Relaxed structures: CdS0.25Se0.75/CdS on CdS(001)

Each layer is strained to the substrate's lattice, and an alloy is one quasirandom cell.

Bulk CdS0.25Se0.75, strained in its (001) plane (16 Cd, 4 S and 12 Se atoms), relaxed in r2SCAN+rVV10:
32
Lattice="8.2915 0 0 0 8.2915 0 0 0 12.6516" pbc="T T T"
Cd 0.002 4.085 0.737
Cd 4.143 4.08 0.749
Cd 0.058 0.061 0.797
Cd 4.086 0.066 0.808
Se 6.225 0.031 2.349
S 2.065 0.033 2.353
Se 2.066 4.118 2.359
Se 6.225 4.115 2.354
Cd 2.014 2.015 3.945
Cd 6.22 6.221 3.923
Cd 2.07 6.281 3.863
Cd 6.279 2.071 4.006
S 0.018 2.065 5.517
Se 4.13 2.066 5.512
Se 0.017 6.225 5.52
Se 4.128 6.225 5.515
Cd 4.147 0.006 7.134
Cd 0 0.063 7.074
Cd 0.006 4.081 7.064
Cd 4.141 4.14 7.123
Se 2.056 0.04 8.717
Se 6.236 0.04 8.718
Se 2.056 4.104 8.716
Se 6.236 4.105 8.717
Cd 2.068 6.218 10.263
Cd 6.223 6.223 10.275
Cd 2.074 2.072 10.393
Cd 6.218 2.066 10.404
S 0.007 2.056 11.875
S 4.139 2.056 11.877
Se 0.007 6.235 11.884
Se 4.139 6.235 11.884

A superlattice of the two layers (48 Cd, 30 S and 18 Se atoms), relaxed in r2SCAN:
96
Lattice="8.2915 0 0 0 8.2915 0 0 0 36.5664" pbc="T T T"
Cd 0.003 4.137 0.72
Cd 4.142 4.127 0.741
Cd 0.055 0.009 0.782
Cd 4.087 0.019 0.804
S 2.061 0.015 2.339
Se 6.226 0.012 2.338
Se 2.063 4.136 2.346
Se 6.228 4.133 2.34
Cd 2.013 2.017 3.913
Cd 6.22 6.218 3.928
Cd 2.069 6.281 3.865
Cd 6.278 2.072 3.974
S 0.017 2.065 5.491
Se 4.129 2.067 5.484
Se 0.017 6.224 5.52
Se 4.126 6.225 5.513
Cd 0.006 4.075 7.049
Cd 4.146 0.012 7.118
Cd 0 0.068 7.059
Cd 4.141 4.134 7.109
Se 2.056 0.042 8.7
Se 6.235 0.043 8.7
Se 2.056 4.102 8.701
Se 6.236 4.101 8.7
Cd 2.068 6.217 10.244
Cd 6.222 6.222 10.252
Cd 2.074 2.072 10.378
Cd 6.217 2.066 10.39
S 0.007 2.057 11.856
S 4.139 2.056 11.858
Se 0.005 6.236 11.864
Se 4.14 6.236 11.866
Cd 0.054 0.061 13.429
Cd 4.088 0.066 13.442
Cd 0.001 4.087 13.37
Cd 4.144 4.082 13.381
S 2.064 0.043 14.981
Se 6.224 0.04 14.982
Se 2.066 4.111 14.989
Se 6.225 4.106 14.986
Cd 6.218 6.221 16.538
Cd 2.073 6.282 16.473
Cd 2.002 2.017 16.588
Cd 6.292 2.071 16.653
Se 4.129 2.066 18.142
Se 0.019 6.227 18.122
Se 4.126 6.227 18.122
S 0.021 2.064 18.171
Cd 0.002 0.038 19.707
Cd 0.011 4.108 19.69
Cd 4.137 4.15 19.734
Cd 4.146 8.288 19.75
S 2.061 0.006 21.198
S 6.233 0.006 21.192
S 2.061 4.14 21.193
S 6.233 4.14 21.172
Cd 6.229 6.214 22.647
Cd 2.071 2.074 22.667
Cd 6.221 2.078 22.658
Cd 2.065 6.218 22.655
S 4.149 2.074 24.124
S 8.29 2.074 24.13
S 4.149 6.217 24.109
S 8.29 6.217 24.127
Cd 0 -0.001 25.592
Cd 0 4.146 25.594
Cd 4.147 4.149 25.586
Cd 4.147 8.288 25.585
S 2.075 0 27.056
S 6.217 0 27.056
S 2.075 4.146 27.056
S 6.217 4.146 27.055
Cd 2.073 2.074 28.525
Cd 6.218 2.073 28.523
Cd 2.073 6.217 28.523
Cd 6.219 6.218 28.521
S 4.147 2.076 29.991
S 8.29 2.076 29.992
S 4.147 6.215 29.987
S 8.29 6.215 29.987
Cd 4.147 8.289 31.449
Cd 4.151 4.148 31.461
Cd 8.286 4.148 31.464
Cd 8.29 8.289 31.452
S 2.074 4.154 32.92
S 6.217 4.154 32.943
S 2.074 8.282 32.911
S 6.217 8.283 32.919
Cd 2.074 2.069 34.361
Cd 6.216 2.061 34.382
Cd 2.079 6.221 34.4
Cd 6.212 6.231 34.42
S 0.009 2.054 35.84
S 4.135 2.054 35.847
S 0.009 6.236 35.863
S 4.136 6.236 35.887
